Relaxed surfaces of MnO2 (P42/mnm)

Miller indices refer to the conventional cell with roughly a = 4.4 Å, c = 2.9 Å. A slab's termination, or an adsorbate's site, needn't be the most stable one. Unless it was free, the lattice is the bulk crystal's, which may come from another functional.

A (110) slab (12 Mn and 24 O atoms, net moment 2 μB), relaxed in r2SCAN+U:
36
Lattice="5.7588 0 0 0 6.2041 0 0 0 22.901" pbc="T T F"
O 5.754 0 5.825
O 2.875 0.001 5.886
O 1.392 1.904 6.885
O 4.356 1.903 6.889
O 1.393 4.301 6.888
O 4.357 4.301 6.884
Mn 1.461 0 7.038
Mn 4.289 0 7.038
Mn 2.875 3.102 6.982
Mn 5.754 3.102 7.207
O 2.874 0 8.28
O 5.754 0 8.29
O 2.875 3.104 9.019
O 5.754 3.104 8.994
Mn 2.874 0.001 10.201
Mn 5.754 0.001 10.195
O 1.443 1.214 10.196
O 4.308 1.215 10.196
Mn 1.488 3.103 10.208
Mn 4.261 3.103 10.209
O 1.442 4.991 10.198
O 4.307 4.992 10.197
O 2.875 3.103 11.408
O 5.754 3.103 11.428
O 2.875 0.002 12.093
O 5.754 0.002 12.098
Mn 5.754 3.103 13.208
Mn 1.466 0.001 13.346
Mn 4.283 0.002 13.346
Mn 2.875 3.103 13.442
O 1.387 1.898 13.517
O 4.36 1.899 13.512
O 1.39 4.308 13.51
O 4.362 4.309 13.516
O 2.875 0.001 14.496
O 5.754 0.001 14.578

A (110) slab with H2O added as an adsorbate (2 H, 12 Mn and 25 O atoms, net moment 2 μB), relaxed in r2SCAN+U with the first 12 atoms held:
39
Lattice="5.7588 0 0 0 6.2041 0 0 0 22.901" pbc="T T F"
O 5.754 0 5.825
O 2.875 0.001 5.886
O 1.392 1.904 6.885
O 4.356 1.903 6.889
O 1.393 4.301 6.888
O 4.357 4.301 6.884
Mn 1.461 0 7.038
Mn 4.289 0 7.038
Mn 2.875 3.102 6.982
Mn 5.754 3.102 7.207
O 2.874 0 8.28
O 5.754 0 8.29
O 2.875 2.984 9.039
O 5.754 2.985 8.995
O 1.45 4.905 10.1
O 4.315 4.907 10.103
Mn 1.477 3.024 10.207
Mn 4.274 3.028 10.21
Mn 2.874 6.117 10.231
Mn 5.754 6.117 10.19
O 1.429 1.137 10.275
O 4.304 1.138 10.271
O 5.756 3.113 11.397
O 2.874 3.097 11.453
O 5.757 5.945 12.071
O 2.873 5.967 12.077
O 1.408 1.748 13.236
O 4.363 1.742 13.231
Mn 5.751 2.959 13.163
Mn 2.879 2.915 13.333
Mn 1.414 6.047 13.348
Mn 4.334 6.041 13.344
O 4.322 4.11 13.525
O 1.411 4.104 13.566
O 5.756 6.116 14.489
O 2.875 6.189 14.523
H 2.889 1.312 15.085
O 2.944 2.375 15.236
H 2.16 2.669 15.718

A (110) slab with H2O added as an adsorbate (2 H, 12 Mn and 25 O atoms, net moment 2 μB), relaxed in r2SCAN+U with the first 12 atoms held:
39
Lattice="5.7588 0 0 0 6.2041 0 0 0 22.901" pbc="T T F"
O 5.754 0 5.825
O 2.875 0.001 5.886
O 1.392 1.904 6.885
O 4.356 1.903 6.889
O 1.393 4.301 6.888
O 4.357 4.301 6.884
Mn 1.461 0 7.038
Mn 4.289 0 7.038
Mn 2.875 3.102 6.982
Mn 5.754 3.102 7.207
O 2.874 0 8.28
O 5.754 0 8.29
O 2.874 3.023 9.042
O 5.753 3.01 8.999
O 1.442 4.927 10.116
O 4.32 4.928 10.124
Mn 1.446 3.044 10.208
Mn 4.303 3.047 10.209
Mn 2.873 6.135 10.213
Mn 5.753 6.139 10.213
O 1.433 1.156 10.263
O 4.297 1.157 10.256
O 2.871 3.128 11.411
O 5.757 3.103 11.438
O 2.87 5.981 12.074
O 5.753 6.009 12.079
O 4.287 1.778 13.225
Mn 2.879 2.993 13.19
O 1.49 1.774 13.258
Mn 5.751 2.947 13.315
Mn 1.445 6.075 13.349
Mn 4.293 6.08 13.343
O 4.29 4.15 13.523
O 1.435 4.137 13.558
O 5.749 0.026 14.528
O 2.873 6.143 14.488
H 5.733 1.333 15.065
O 5.673 2.409 15.221
H 0.684 2.715 15.715

A (110) slab with H2O added as an adsorbate (2 H, 12 Mn and 25 O atoms, net moment 2 μB), relaxed in r2SCAN+U with the first 12 atoms held:
39
Lattice="5.7588 0 0 0 6.2041 0 0 0 22.901" pbc="T T F"
O 5.754 0 5.825
O 2.875 0.001 5.886
O 1.392 1.904 6.885
O 4.356 1.903 6.889
O 1.393 4.301 6.888
O 4.357 4.301 6.884
Mn 1.461 0 7.038
Mn 4.289 0 7.038
Mn 2.875 3.102 6.982
Mn 5.754 3.102 7.207
O 2.874 0 8.28
O 5.754 0 8.29
O 2.874 3.152 9.038
O 5.755 3.164 8.995
O 1.437 1.252 10.146
O 4.313 1.252 10.145
Mn 2.875 0.043 10.182
Mn 5.754 0.042 10.215
Mn 1.439 3.137 10.213
Mn 4.311 3.139 10.211
O 1.442 5.029 10.237
O 4.305 5.03 10.233
O 2.877 3.084 11.413
O 5.751 3.109 11.419
O 2.877 0.146 12.076
O 5.751 0.121 12.091
Mn 2.87 3.173 13.194
Mn 1.481 0.079 13.324
Mn 4.27 0.075 13.329
O 1.475 4.385 13.295
O 4.268 4.385 13.3
Mn 5.757 3.197 13.385
O 1.464 1.988 13.45
O 4.291 2.001 13.508
O 2.874 0.039 14.483
O 5.753 0.011 14.581
H 5.75 5.353 15.058
O 0.069 3.474 15.202
H 5.218 2.867 15.64

A (110) slab (12 Mn and 24 O atoms, net moment 4 μB), relaxed in r2SCAN+U with the first 12 atoms held:
36
Lattice="5.7588 0 0 0 6.2041 0 0 0 22.901" pbc="T T F"
O 5.754 0 5.825
O 2.875 0.001 5.886
O 1.392 1.904 6.885
O 4.356 1.903 6.889
O 1.393 4.301 6.888
O 4.357 4.301 6.884
Mn 1.461 0 7.038
Mn 4.289 0 7.038
Mn 2.875 3.102 6.982
Mn 5.754 3.102 7.207
O 2.874 0 8.28
O 5.754 0 8.29
O 2.875 3.099 9.031
O 5.754 3.098 8.995
O 1.436 1.209 10.202
O 4.314 1.209 10.203
Mn 1.44 3.1 10.203
Mn 4.309 3.1 10.203
O 1.435 4.991 10.198
O 4.314 4.991 10.198
Mn 2.875 6.201 10.223
Mn 5.754 6.202 10.176
O 2.875 3.102 11.426
O 5.754 3.1 11.368
O 2.875 6.199 12.106
O 5.754 6.199 12.117
Mn 2.875 3.097 13.233
Mn 5.754 3.097 13.368
Mn 1.404 6.199 13.362
Mn 4.345 6.199 13.362
O 1.47 1.897 13.519
O 4.279 1.896 13.52
O 1.47 4.298 13.522
O 4.279 4.297 13.521
O 5.754 6.199 14.515
O 2.875 6.2 14.569

A (110) slab with NH3 added as an adsorbate (3 H, 12 Mn, 1 N and 24 O atoms, net moment 2 μB), relaxed in r2SCAN+U with the first 12 atoms held:
40
Lattice="5.7588 0 0 0 6.2041 0 0 0 22.901" pbc="T T F"
O 5.754 0 5.825
O 2.875 0.001 5.886
O 1.392 1.904 6.885
O 4.356 1.903 6.889
O 1.393 4.301 6.888
O 4.357 4.301 6.884
Mn 1.461 0 7.038
Mn 4.289 0 7.038
Mn 2.875 3.102 6.982
Mn 5.754 3.102 7.207
O 2.874 0 8.28
O 5.754 0 8.29
O 2.874 3.038 9.027
O 5.754 3.047 8.989
O 4.314 4.951 10.147
O 1.427 1.172 10.241
O 4.305 1.174 10.243
Mn 1.486 3.063 10.207
Mn 4.262 3.066 10.208
O 1.449 4.949 10.152
Mn 2.874 6.161 10.243
Mn 5.753 6.159 10.165
O 2.875 3.096 11.431
O 5.753 3.119 11.396
O 2.873 6.079 12.106
O 5.751 6.052 12.093
Mn 5.753 3.03 13.16
O 1.393 1.823 13.317
O 4.372 1.818 13.336
Mn 1.384 6.126 13.346
Mn 4.358 6.119 13.348
Mn 2.874 3.003 13.428
O 1.399 4.203 13.517
O 4.334 4.198 13.514
O 5.753 6.16 14.51
O 2.87 6.203 14.592
H 2.87 0.903 15.047
N 2.873 2.639 15.326
H 2.063 3.111 15.723
H 3.685 3.107 15.724

A (110) slab with NH3 added as an adsorbate (3 H, 12 Mn, 1 N and 24 O atoms, net moment 4 μB), relaxed in r2SCAN+U with the first 12 atoms held:
40
Lattice="5.7588 0 0 0 6.2041 0 0 0 22.901" pbc="T T F"
O 5.754 0 5.825
O 2.875 0.001 5.886
O 1.392 1.904 6.885
O 4.356 1.903 6.889
O 1.393 4.301 6.888
O 4.357 4.301 6.884
Mn 1.461 0 7.038
Mn 4.289 0 7.038
Mn 2.875 3.102 6.982
Mn 5.754 3.102 7.207
O 2.874 0 8.28
O 5.754 0 8.29
O 2.874 3.056 9.004
O 5.755 3.058 8.992
O 4.3 1.169 10.246
Mn 1.466 3.071 10.205
Mn 4.284 3.072 10.204
O 1.447 4.969 10.181
O 4.32 4.969 10.186
Mn 2.874 6.17 10.185
Mn 5.754 6.172 10.157
O 1.43 1.169 10.25
O 2.877 3.097 11.389
O 5.753 3.09 11.36
O 2.874 6.084 12.175
O 5.755 6.095 12.2
Mn 0.004 3.009 13.319
Mn 2.88 3.01 13.364
Mn 1.445 6.122 13.373
Mn 4.315 6.121 13.383
O 1.442 1.785 13.502
O 4.315 1.786 13.505
O 1.439 4.244 13.634
O 4.329 4.239 13.682
O 0.003 0.027 14.706
O 2.876 6.17 14.709
H 2.801 5.304 15.133
H 5.35 4.537 15.584
N 0.052 5.411 15.845
H 5.205 5.887 16.511

A (110) slab with NH3 added as an adsorbate (3 H, 12 Mn, 1 N and 24 O atoms, net moment 2 μB), relaxed in r2SCAN+U with the first 12 atoms held:
40
Lattice="5.7588 0 0 0 6.2041 0 0 0 22.901" pbc="T T F"
O 5.754 0 5.825
O 2.875 0.001 5.886
O 1.392 1.904 6.885
O 4.356 1.903 6.889
O 1.393 4.301 6.888
O 4.357 4.301 6.884
Mn 1.461 0 7.038
Mn 4.289 0 7.038
Mn 2.875 3.102 6.982
Mn 5.754 3.102 7.207
O 2.874 0 8.28
O 5.754 0 8.29
O 2.875 3.062 9.035
O 5.754 3.065 8.997
O 1.44 1.192 10.226
O 4.311 1.192 10.226
Mn 1.478 3.078 10.204
Mn 4.272 3.078 10.204
O 1.441 4.961 10.164
O 4.307 4.961 10.163
Mn 2.875 6.176 10.236
Mn 5.754 6.175 10.198
O 2.875 3.104 11.449
O 5.754 3.111 11.39
O 2.875 6.12 12.089
O 5.754 6.112 12.085
Mn 5.754 3.055 13.156
Mn 2.874 3.04 13.342
O 1.401 1.861 13.37
O 4.347 1.861 13.374
Mn 1.423 6.147 13.367
Mn 4.326 6.147 13.367
O 1.411 4.223 13.489
O 4.338 4.223 13.487
O 2.874 6.198 14.529
O 5.754 6.173 14.52
H 2.873 1.756 15.435
N 2.873 2.783 15.351
H 2.047 3.201 15.761
H 3.7 3.2 15.761

A (110) slab with NH3 added as an adsorbate (3 H, 12 Mn, 1 N and 24 O atoms, net moment 2 μB), relaxed in r2SCAN+U with the first 12 atoms held:
40
Lattice="5.7588 0 0 0 6.2041 0 0 0 22.901" pbc="T T F"
O 5.754 0 5.825
O 2.875 0.001 5.886
O 1.392 1.904 6.885
O 4.356 1.903 6.889
O 1.393 4.301 6.888
O 4.357 4.301 6.884
Mn 1.461 0 7.038
Mn 4.289 0 7.038
Mn 2.875 3.102 6.982
Mn 5.754 3.102 7.207
O 2.874 0 8.28
O 5.754 0 8.29
O 2.875 3.145 9.034
O 5.754 3.153 8.999
Mn 2.875 0.036 10.222
Mn 5.754 0.034 10.215
O 1.437 1.249 10.156
O 4.313 1.249 10.158
Mn 1.444 3.133 10.203
Mn 4.305 3.132 10.203
O 1.439 5.019 10.231
O 4.309 5.019 10.229
O 2.874 3.094 11.401
O 5.754 3.108 11.432
O 2.875 0.107 12.083
O 5.754 0.097 12.086
Mn 2.875 3.161 13.181
Mn 5.754 3.175 13.317
Mn 1.442 0.068 13.364
Mn 4.308 0.068 13.364
O 1.466 4.357 13.367
O 4.284 4.357 13.37
O 1.456 1.99 13.49
O 4.293 1.99 13.488
O 2.875 0.041 14.514
O 5.754 0.018 14.529
N 5.755 3.421 15.335
H 5.755 4.446 15.433
H 0.822 2.998 15.741
H 4.929 2.998 15.741

A (110) slab (12 Mn and 24 O atoms, net moment 2 μB), relaxed in r2SCAN+U with the first 12 atoms held:
36
Lattice="5.7588 0 0 0 6.2041 0 0 0 22.901" pbc="T T F"
O 5.754 0 5.825
O 2.875 0.001 5.886
O 1.392 1.904 6.885
O 4.356 1.903 6.889
O 1.393 4.301 6.888
O 4.357 4.301 6.884
Mn 1.461 0 7.038
Mn 4.289 0 7.038
Mn 2.875 3.102 6.982
Mn 5.754 3.102 7.207
O 2.874 0 8.28
O 5.754 0 8.29
O 2.875 3.091 9.034
O 5.754 3.089 9.003
O 1.441 1.211 10.202
O 4.309 1.211 10.202
Mn 1.465 3.094 10.206
Mn 4.284 3.094 10.206
O 1.44 4.977 10.187
O 4.309 4.977 10.186
Mn 2.875 6.195 10.229
Mn 5.754 6.196 10.209
O 2.875 3.099 11.426
O 5.754 3.099 11.423
O 2.875 6.184 12.08
O 5.754 6.185 12.076
Mn 5.754 3.087 13.223
Mn 2.875 3.087 13.284
Mn 1.438 6.187 13.362
Mn 4.311 6.19 13.362
O 1.418 1.901 13.479
O 4.329 1.903 13.477
O 1.42 4.27 13.487
O 4.331 4.272 13.489
O 2.875 6.191 14.494
O 5.754 6.191 14.509
